Relaxed crystal structures

SrLaCuRuO6 (Pc), relaxed in r2SCAN+U:
{"group": "Pc", "cell": {"a": 5.672, "b": 5.702, "c": 9.47, "beta": 126.37}, "sites": [["Sr", "2a", 0, 0.2172, 0], ["La", "2a", 0.4914, 0.2923, 0.5004], ["Cu", "2a", 0.7481, 0.2441, 0.251], ["Ru", "2a", 0.2471, 0.247, 0.7492], ["O", "2a", 0.0146, 0.4583, 0.7841], ["O", "2a", 0.0924, 0.0294, 0.291], ["O", "2a", 0.4174, 0.4849, 0.2123], ["O", "2a", 0.4811, 0.0485, 0.7087], ["O", "2a", 0.5624, 0.2682, 1.001], ["O", "2a", 0.9135, 0.2342, 0.4987]]}

CuFeIn2O5 (P-6m2), relaxed in r2SCAN+U:
{"group": "P-6m2", "cell": {"a": 3.327, "c": 11.918}, "sites": [["Cu", "1a", 0, 0, 0], ["O", "2g", 0, 0, 0.1547], ["In", "2h", "1/3", "2/3", 0.2426], ["O", "2i", "2/3", "1/3", 0.3311], ["Fe", "1f", "2/3", "1/3", 0.5], ["O", "1d", "1/3", "2/3", 0.5]]}

Cu2FeSc2RhO7 (R3m), relaxed in r2SCAN+U:
{"group": "R3m", "cell": {"a": 3.227, "c": 51.902}, "sites": [["Fe", "3a", 0, 0, 0.6667], ["O", "3a", 0, 0, 0.7057], ["O", "3a", 0, 0, 0.6277], ["O", "3a", 0, 0, 0.3334], ["Sc", "3a", 0, 0, 0.392], ["Sc", "3a", 0, 0, 0.2747], ["O", "3a", 0, 0, 0.0781], ["O", "3a", 0, 0, 0.9219], ["Cu", "3a", 0, 0, 0.1135], ["Cu", "3a", 0, 0, 0.8865], ["O", "3a", 0, 0, 0.1489], ["O", "3a", 0, 0, 0.8512], ["Rh", "3a", 0, 0, 0.5]]}

Cu3FeRh4O9 (P-6m2), relaxed in r2SCAN+U:
{"group": "P-6m2", "cell": {"a": 3.143, "c": 23.009}, "sites": [["Cu", "1c", "1/3", "2/3", 0], ["O", "2h", "1/3", "2/3", 0.0801], ["Rh", "2i", "2/3", "1/3", 0.1223], ["O", "2g", 0, 0, 0.1646], ["Cu", "2g", 0, 0, 0.2446], ["O", "2g", 0, 0, 0.3247], ["Rh", "2h", "1/3", "2/3", 0.3669], ["O", "2i", "2/3", "1/3", 0.4097], ["Fe", "1f", "2/3", "1/3", 0.5], ["O", "1d", "1/3", "2/3", 0.5]]}

CuFeRh2O5 (P-6m2), relaxed in HSE06:
{"group": "P-6m2", "cell": {"a": 3.162, "c": 11.631}, "sites": [["Cu", "1a", 0, 0, 0], ["O", "2g", 0, 0, 0.158], ["Rh", "2h", "1/3", "2/3", 0.2394], ["O", "2i", "2/3", "1/3", 0.3222], ["Fe", "1f", "2/3", "1/3", 0.5], ["O", "1d", "1/3", "2/3", 0.5]]}

Cu5FeGa2Rh4O13 (P-6m2), relaxed in r2SCAN+U:
{"group": "P-6m2", "cell": {"a": 3.092, "c": 34.567}, "sites": [["Cu", "1e", "2/3", "1/3", 0], ["O", "2i", "2/3", "1/3", 0.0537], ["Ga", "2g", 0, 0, 0.0816], ["O", "2h", "1/3", "2/3", 0.1095], ["Cu", "2h", "1/3", "2/3", 0.1633], ["O", "2h", "1/3", "2/3", 0.2166], ["Rh", "2i", "2/3", "1/3", 0.2456], ["O", "2g", 0, 0, 0.2746], ["Cu", "2g", 0, 0, 0.328], ["O", "2g", 0, 0, 0.3814], ["Rh", "2h", "1/3", "2/3", 0.4104], ["O", "2i", "2/3", "1/3", 0.4397], ["Fe", "1f", "2/3", "1/3", 0.5], ["O", "1d", "1/3", "2/3", 0.5]]}

CuFeSc2O5 (P-6m2), relaxed in r2SCAN+U:
{"group": "P-6m2", "cell": {"a": 3.25, "c": 11.831}, "sites": [["Cu", "1a", 0, 0, 0], ["O", "2g", 0, 0, 0.1551], ["Sc", "2h", "1/3", "2/3", 0.2396], ["O", "2i", "2/3", "1/3", 0.3268], ["Fe", "1f", "2/3", "1/3", 0.5], ["O", "1b", 0, 0, 0.5]]}

Cu4FeGaRh4O11 (P3m1), relaxed in r2SCAN+U:
{"group": "P3m1", "cell": {"a": 3.119, "c": 28.677}, "sites": [["Fe", "1c", "2/3", "1/3", 0], ["O", "1a", 0, 0, 0], ["O", "1c", "2/3", "1/3", 0.0719], ["Rh", "1b", "1/3", "2/3", 0.1059], ["O", "1a", 0, 0, 0.1404], ["Cu", "1a", 0, 0, 0.2047], ["O", "1a", 0, 0, 0.2689], ["Rh", "1c", "2/3", "1/3", 0.3033], ["O", "1b", "1/3", "2/3", 0.3377], ["Cu", "1b", "1/3", "2/3", 0.4019], ["O", "1b", "1/3", "2/3", 0.4667], ["Ga", "1a", 0, 0, 0.5], ["O", "1c", "2/3", "1/3", 0.5333], ["Cu", "1c", "2/3", "1/3", 0.5981], ["O", "1c", "2/3", "1/3", 0.6623], ["Rh", "1b", "1/3", "2/3", 0.6967], ["O", "1a", 0, 0, 0.731], ["Cu", "1a", 0, 0, 0.7953], ["O", "1a", 0, 0, 0.8596], ["Rh", "1b", "1/3", "2/3", 0.8941], ["O", "1c", "2/3", "1/3", 0.9281]]}
